Relaxed structures: Fm-3m LiBr(100) on R-3m NaYS2(10-14)

2 cells of LiBr(100) on 1 of NaYS2(10-14), with [011] along [1-210]; the film is strained by +3.9% and +2.9% in the plane and −1.9% along its normal. The learned potential PET-MAD placed the film on the substrate, for up to three pairs of terminations. DFT then relaxed up to 6 Å on each side of the interface, with the rest of the substrate held and the rest of the film rigid, and the same atoms of each slab alone.

The interface (14 Br, 14 Li, 7 Na, 14 S and 7 Y atoms), relaxed in r2SCAN+rVV10:
56
Lattice="3.9587 0 0 0 7.9919 0 0 0 50.4" pbc="T T F"
S 1.982 6.346 7.322
Na 0.003 4.247 7.443
S 1.98 2.053 7.52
Y 0.002 0.126 7.606
S 0 0.292 10.246
Na 1.978 6.169 10.239
Y 1.979 2.21 10.251
S 3.958 4.085 10.341
S 1.979 2.248 13.012
Na 0 0.148 13.082
Y 0 4.144 13.082
S 1.979 6.041 13.153
S 0 4.208 15.824
Na 1.979 2.109 15.895
Y 1.979 6.105 15.895
S 0 0.01 15.965
S 1.979 6.169 18.636
Y 0 0.074 18.707
Na 0 4.07 18.707
S 1.979 1.971 18.777
S 3.958 0.136 21.438
Y 1.978 2.023 21.533
Na 1.978 6.028 21.537
S 3.958 3.917 21.571
S 1.978 2.116 24.287
Y 3.957 4.061 24.273
Na 3.957 7.945 24.265
S 1.978 5.875 24.417
Li 1.98 1.879 26.939
Li 1.982 6.097 26.926
Br 3.953 3.898 27.135
Br 3.956 7.982 27.127
Br 1.975 1.964 29.747
Br 1.974 5.939 29.718
Li 3.954 3.982 29.82
Li 0.002 7.989 29.77
Li 1.974 1.954 32.415
Br 3.953 3.952 32.415
Li 1.974 5.95 32.415
Br 3.953 7.948 32.415
Br 1.974 1.954 35.084
Li 3.953 3.952 35.084
Br 1.974 5.95 35.084
Li 3.953 7.948 35.084
Li 1.974 1.954 37.753
Br 3.953 3.952 37.753
Li 1.974 5.95 37.753
Br 3.953 7.948 37.753
Br 1.972 1.95 40.382
Br 1.972 5.945 40.382
Li 0.009 3.961 40.463
Li 0.009 7.957 40.463
Li 1.978 1.957 42.914
Li 1.978 5.953 42.914
Br 3.956 3.948 43.129
Br 3.956 7.944 43.129

The strained slab of Fm-3m LiBr(100) alone (14 Br and 14 Li atoms), relaxed in r2SCAN+rVV10:
28
Lattice="3.9587 0 0 0 7.9919 0 0 0 30.24" pbc="T T F"
Br 3.948 3.939 7.076
Br 3.948 7.935 7.076
Li 1.968 1.944 7.29
Li 1.968 5.94 7.29
Li 3.947 3.944 9.742
Li 3.947 7.939 9.742
Br 1.969 1.943 9.822
Br 1.969 5.939 9.822
Li 1.968 1.945 12.451
Br 3.947 3.943 12.451
Li 1.968 5.941 12.451
Br 3.947 7.939 12.451
Br 1.968 1.945 15.12
Li 3.947 3.943 15.12
Br 1.968 5.941 15.12
Li 3.947 7.939 15.12
Li 1.968 1.945 17.789
Br 3.947 3.943 17.789
Li 1.968 5.941 17.789
Br 3.947 7.939 17.789
Br 1.966 1.941 20.418
Br 1.966 5.937 20.418
Li 0.003 3.953 20.498
Li 0.003 7.949 20.498
Li 1.972 1.949 22.95
Li 1.972 5.945 22.95
Br 3.95 3.939 23.164
Br 3.95 7.935 23.164
